Relaxed structures: P-6m2 ZrTe(11-20) on Fm-3m Cu(111)

3 cells of ZrTe(11-20) on 14 of Cu(111), with [1-100] along [2-31]; the film is strained by +1.8% and −0.5% in the plane and −0.3% along its normal. The learned potential PET-MAD placed the film on the substrate, for up to three pairs of terminations. DFT then relaxed up to 6 Å on each side of the interface, with the rest of the substrate held and the rest of the film rigid, and the same atoms of each slab alone.

The interface (84 Cu, 21 Te and 21 Zr atoms), relaxed in r2SCAN+rVV10:
126
Lattice="-1.262 6.5574 0 -11.3577 -2.1858 0 0 0 38.4" pbc="T T F"
Cu -10.095 -1.462 7.142
Cu -11.357 0.724 7.142
Cu -8.833 0.724 7.142
Cu -6.309 0.724 7.142
Cu -3.785 0.724 7.142
Cu -1.261 0.724 7.142
Cu -10.095 2.909 7.142
Cu -7.571 2.909 7.142
Cu -5.047 2.909 7.142
Cu -2.523 2.909 7.142
Cu -8.833 5.095 7.142
Cu -6.309 5.095 7.142
Cu -3.785 5.095 7.142
Cu -1.261 5.095 7.142
Cu -11.358 -0.734 9.169
Cu -8.834 -0.734 9.169
Cu -6.31 -0.734 9.169
Cu -10.096 1.452 9.169
Cu -7.572 1.452 9.169
Cu -5.048 1.452 9.169
Cu -2.524 1.452 9.169
Cu -11.358 3.638 9.169
Cu -8.834 3.638 9.169
Cu -6.31 3.638 9.169
Cu -3.786 3.638 9.169
Cu -1.262 3.638 9.169
Cu -5.048 5.824 9.169
Cu -2.524 5.824 9.169
Cu -11.353 -2.184 11.202
Cu -10.091 0.002 11.202
Cu -7.567 0.002 11.202
Cu -5.043 0.002 11.202
Cu -2.519 0.002 11.202
Cu -11.353 2.188 11.202
Cu -8.829 2.188 11.202
Cu -6.305 2.188 11.202
Cu -3.781 2.188 11.202
Cu -1.257 2.188 11.202
Cu -10.091 4.374 11.202
Cu -7.567 4.374 11.202
Cu -5.043 4.374 11.202
Cu -2.519 4.374 11.202
Cu -10.096 -1.452 13.24
Cu -7.569 -1.445 13.237
Cu -8.824 0.743 13.242
Cu -10.091 2.911 13.247
Cu -7.563 2.909 13.247
Cu -6.308 5.101 13.24
Cu -3.788 5.096 13.24
Cu -1.268 5.086 13.241
Cu -11.341 0.731 13.263
Cu -6.292 0.731 13.269
Cu -3.782 0.739 13.275
Cu -1.261 0.734 13.255
Cu -5.048 2.902 13.258
Cu -2.505 2.903 13.252
Cu -11.374 3.624 15.241
Cu -3.766 3.608 15.247
Cu -11.352 -0.726 15.312
Cu -8.843 -0.698 15.255
Cu -6.3 -0.733 15.296
Cu -10.079 1.483 15.335
Cu -7.555 1.473 15.314
Cu -6.318 3.634 15.287
Cu -1.221 3.616 15.318
Cu -8.812 3.654 15.252
Cu -5.054 5.822 15.276
Cu -2.525 5.814 15.268
Cu -5.042 1.466 15.395
Cu -2.515 1.463 15.36
Cu -5.001 4.287 17.241
Cu -10.108 4.385 17.165
Cu -2.483 -0.099 17.294
Cu -7.595 0.033 17.273
Cu -2.521 4.289 17.279
Cu -1.255 6.522 17.295
Cu -5.03 -0.054 17.366
Cu -10.089 0.066 17.35
Cu -8.845 2.231 17.411
Cu -7.58 4.325 17.418
Cu -11.363 2.221 17.506
Cu -6.314 2.21 17.504
Cu -3.783 2.17 17.527
Cu -1.248 2.198 17.455
Te -10.718 -1.031 19.619
Te -6.838 -0.348 19.647
Te -3.113 0.46 19.666
Zr -9.644 3.702 19.655
Zr -5.802 4.422 19.69
Zr -2.061 5.163 19.677
Zr -8.973 0.325 21.548
Te -11.287 2.159 21.479
Te -7.513 2.883 21.473
Te -3.707 3.621 21.51
Zr -5.197 1.084 21.577
Zr -1.401 1.804 21.592
Te -10.644 -1.143 23.425
Te -6.871 -0.417 23.424
Te -3.084 0.309 23.43
Zr -9.604 3.61 23.405
Zr -5.825 4.337 23.411
Zr -2.027 5.075 23.417
Zr -8.975 0.34 25.297
Zr -5.189 1.069 25.297
Zr -1.403 1.797 25.297
Te -11.286 2.149 25.297
Te -7.5 2.878 25.297
Te -3.714 3.606 25.297
Te -10.664 -1.088 27.194
Te -6.878 -0.36 27.194
Te -3.092 0.369 27.194
Zr -9.617 3.674 27.175
Zr -5.831 4.403 27.175
Zr -2.045 5.131 27.175
Zr -8.973 0.333 29.1
Zr -5.187 1.062 29.1
Zr -1.402 1.791 29.1
Te -11.295 2.183 29.09
Te -7.509 2.911 29.09
Te -3.723 3.64 29.09
Zr -9.724 4.2 30.397
Zr -5.938 4.928 30.397
Zr -2.152 5.657 30.397
Te -10.72 -0.806 31.307
Te -6.934 -0.077 31.307
Te -3.148 0.651 31.307

The strained slab of P-6m2 ZrTe(11-20) alone (21 Te and 21 Zr atoms), relaxed in r2SCAN+rVV10:
42
Lattice="-1.262 6.5574 0 -11.3577 -2.1858 0 0 0 25.6" pbc="T T F"
Te -10.691 -0.898 6.811
Te -6.905 -0.17 6.811
Te -3.119 0.559 6.811
Zr -9.69 4.101 7.717
Zr -5.904 4.83 7.717
Zr -2.118 5.558 7.717
Zr -8.951 0.261 9.008
Zr -5.165 0.989 9.008
Zr -1.379 1.718 9.008
Te -11.265 2.083 9.006
Te -7.479 2.812 9.006
Te -3.693 3.54 9.006
Te -10.64 -1.162 10.923
Te -6.854 -0.433 10.923
Te -3.068 0.295 10.923
Zr -9.59 3.586 10.911
Zr -5.804 4.314 10.911
Zr -2.019 5.043 10.911
Zr -8.956 0.289 12.801
Zr -5.17 1.017 12.801
Zr -1.384 1.746 12.801
Te -11.267 2.098 12.801
Te -7.481 2.826 12.801
Te -3.695 3.555 12.801
Te -10.645 -1.14 14.698
Te -6.859 -0.411 14.698
Te -3.073 0.318 14.698
Zr -9.597 3.623 14.679
Zr -5.811 4.351 14.679
Zr -2.025 5.08 14.679
Zr -8.954 0.282 16.604
Zr -5.168 1.01 16.604
Zr -1.382 1.739 16.604
Te -11.276 2.131 16.594
Te -7.49 2.86 16.594
Te -3.704 3.588 16.594
Zr -9.704 4.148 17.9
Zr -5.918 4.877 17.9
Zr -2.133 5.605 17.9
Te -10.701 -0.857 18.811
Te -6.915 -0.129 18.811
Te -3.129 0.6 18.811
